Relaxed structures: YCu3Ga2

One point defect at a time was put into YCu3Ga2: Ga vacancy; Y vacancy. The perfect cell has 36 atoms. Its lattice was held, and the atoms relaxed.

A neutral Ga vacancy in YCu3Ga2 (Cmmm), 36-atom cell, relaxed in r2SCAN:
{"group": "P2/m", "cell": {"a": 8.726, "b": 8.184, "c": 8.928, "beta": 119.25}, "sites": [["Cu", "1a", 0, 0, 0], ["Cu", "1b", 0, 0.5, 0], ["Cu", "2m", 0.3331, 0, 0.6662], ["Cu", "2n", 0.3317, 0.5, 0.6701], ["Cu", "4o", 0.1619, 0.2509, 0.9979], ["Cu", "4o", 0.1703, 0.2513, 0.6656], ["Cu", "4o", 0.4929, 0.2524, 0.6657], ["Ga", "1c", 0, 0, 0.5], ["Ga", "1g", 0.5, 0, 0.5], ["Ga", "1h", 0.5, 0.5, 0.5], ["Ga", "2m", 0.1647, 0, 0.8334], ["Ga", "2m", 0.3353, 0, 0.1669], ["Ga", "2n", 0.1507, 0.5, 0.813], ["Ga", "2n", 0.3315, 0.5, 0.1597], ["Y", "2j", 0.5, 0.2478, 0], ["Y", "4o", 0.1675, 0.2474, 0.3319]]}

A neutral Ga vacancy in YCu3Ga2 (Cmmm), 36-atom cell, relaxed in PBEsol:
{"group": "P2/m", "cell": {"a": 8.66, "b": 8.146, "c": 8.877, "beta": 119.19}, "sites": [["Cu", "1a", 0, 0, 0], ["Cu", "1b", 0, 0.5, 0], ["Cu", "2m", 0.338, 0, 0.667], ["Cu", "2n", 0.3331, 0.5, 0.6663], ["Cu", "4o", 0.1643, 0.2487, 0.0029], ["Cu", "4o", 0.1733, 0.2476, 0.666], ["Cu", "4o", 0.4951, 0.2488, 0.6639], ["Ga", "1c", 0, 0, 0.5], ["Ga", "1f", 0, 0.5, 0.5], ["Ga", "1h", 0.5, 0.5, 0.5], ["Ga", "2m", 0.1737, 0, 0.8408], ["Ga", "2m", 0.3369, 0, 0.1908], ["Ga", "2n", 0.1687, 0.5, 0.8336], ["Ga", "2n", 0.3317, 0.5, 0.167], ["Y", "2j", 0.5, 0.2526, 0], ["Y", "4o", 0.1637, 0.2533, 0.332]]}

A neutral Y vacancy in YCu3Ga2 (Cmmm), 36-atom cell, relaxed in r2SCAN:
{"group": "Cmmm", "cell": {"a": 8.726, "b": 15.579, "c": 8.184}, "sites": [["Cu", "4g", 0.1895, 0.5, 0], ["Cu", "4h", 0.1598, 0.5, 0.5], ["Cu", "4l", 0, 0.5, 0.2398], ["Cu", "8n", 0, 0.1714, 0.2532], ["Cu", "8p", 0.1513, 0.155, 0], ["Cu", "8q", 0.1636, 0.1648, 0.5], ["Ga", "8m", 0.25, 0.25, 0.2435], ["Ga", "16r", 0.2475, 0.4158, 0.2503], ["Y", "2d", 0, 0, 0.5], ["Y", "4i", 0, 0.3323, 0], ["Y", "4j", 0, 0.3315, 0.5]]}

A neutral Y vacancy in YCu3Ga2 (Cmmm), 36-atom cell, relaxed in PBEsol:
{"group": "Cmmm", "cell": {"a": 8.66, "b": 15.498, "c": 8.146}, "sites": [["Cu", "4g", 0.1868, 0.5, 0], ["Cu", "4h", 0.1591, 0.5, 0.5], ["Cu", "4l", 0, 0.5, 0.2398], ["Cu", "8n", 0, 0.1716, 0.2535], ["Cu", "8p", 0.1514, 0.155, 0], ["Cu", "8q", 0.164, 0.1652, 0.5], ["Ga", "8m", 0.25, 0.25, 0.2426], ["Ga", "16r", 0.248, 0.4159, 0.2504], ["Y", "2d", 0, 0, 0.5], ["Y", "4i", 0, 0.332, 0], ["Y", "4j", 0, 0.3315, 0.5]]}
